Relaxed crystal structures

Zn2Sn2As3N (C2), relaxed in r2SCAN+rVV10:
{"group": "C2", "cell": {"a": 12.305, "b": 5.6, "c": 5.552, "beta": 116.45}, "sites": [["Zn", "4c", 0.1062, 0, 0.8095], ["Sn", "4c", 0.1172, 0.4271, 0.3948], ["As", "2a", 0, 0.7292, 0], ["As", "4c", 0.2488, 0.7096, 0.7842], ["N", "2b", 0, 0.2145, 0.5]]}

Zn2Sn2Sb3N (C2), relaxed in r2SCAN+rVV10:
{"group": "C2", "cell": {"a": 12.879, "b": 5.974, "c": 5.907, "beta": 116.67}, "sites": [["Zn", "4c", 0.1016, 0, 0.7893], ["Sn", "4c", 0.1132, 0.3972, 0.4022], ["Sb", "2a", 0, 0.7135, 0], ["Sb", "4c", 0.247, 0.6951, 0.7882], ["N", "2b", 0, 0.1976, 0.5]]}

Cd2Ge2As3N (C2), relaxed in r2SCAN+rVV10:
{"group": "C2", "cell": {"a": 11.616, "b": 5.816, "c": 5.636, "beta": 116.33}, "sites": [["Cd", "4c", 0.1088, 0, 0.8245], ["Ge", "4c", 0.1117, 0.4293, 0.3966], ["As", "2a", 0, 0.6647, 0], ["As", "4c", 0.2491, 0.7028, 0.7255], ["N", "2b", 0, 0.2652, 0.5]]}

Cd2Pb2As3N (C2), relaxed in r2SCAN+rVV10:
{"group": "C2", "cell": {"a": 12.878, "b": 6.029, "c": 5.835, "beta": 115.18}, "sites": [["Cd", "4c", 0.1046, 0, 0.8115], ["Pb", "4c", 0.1192, 0.4318, 0.3925], ["As", "2a", 0, 0.7119, 0], ["As", "4c", 0.2471, 0.7044, 0.7743], ["N", "2b", 0, 0.2297, 0.5]]}

Cd2Sn2As3N (C2), relaxed in r2SCAN+rVV10:
{"group": "C2", "cell": {"a": 12.497, "b": 5.929, "c": 5.795, "beta": 115.88}, "sites": [["Cd", "4c", 0.1071, 0, 0.8162], ["Sn", "4c", 0.1156, 0.4334, 0.3938], ["As", "2a", 0, 0.6992, 0], ["As", "4c", 0.2495, 0.7058, 0.7558], ["N", "2b", 0, 0.2463, 0.5]]}

Cd2Sn2Sb3N (C2), relaxed in r2SCAN+rVV10:
{"group": "C2", "cell": {"a": 13.085, "b": 6.278, "c": 6.111, "beta": 115.51}, "sites": [["Cd", "4c", 0.1028, 0, 0.7979], ["Sn", "4c", 0.1116, 0.4062, 0.4004], ["Sb", "2a", 0, 0.6872, 0], ["Sb", "4c", 0.2476, 0.6906, 0.7634], ["N", "2b", 0, 0.2285, 0.5]]}

Cd2Sn2As3N (C2), relaxed in r2SCAN:
{"group": "C2", "cell": {"a": 12.559, "b": 5.95, "c": 5.824, "beta": 115.89}, "sites": [["Cd", "4c", 0.1078, 0, 0.8176], ["Sn", "4c", 0.1152, 0.4331, 0.3938], ["As", "2a", 0, 0.6984, 0], ["As", "4c", 0.2494, 0.7061, 0.7541], ["N", "2b", 0, 0.2457, 0.5]]}
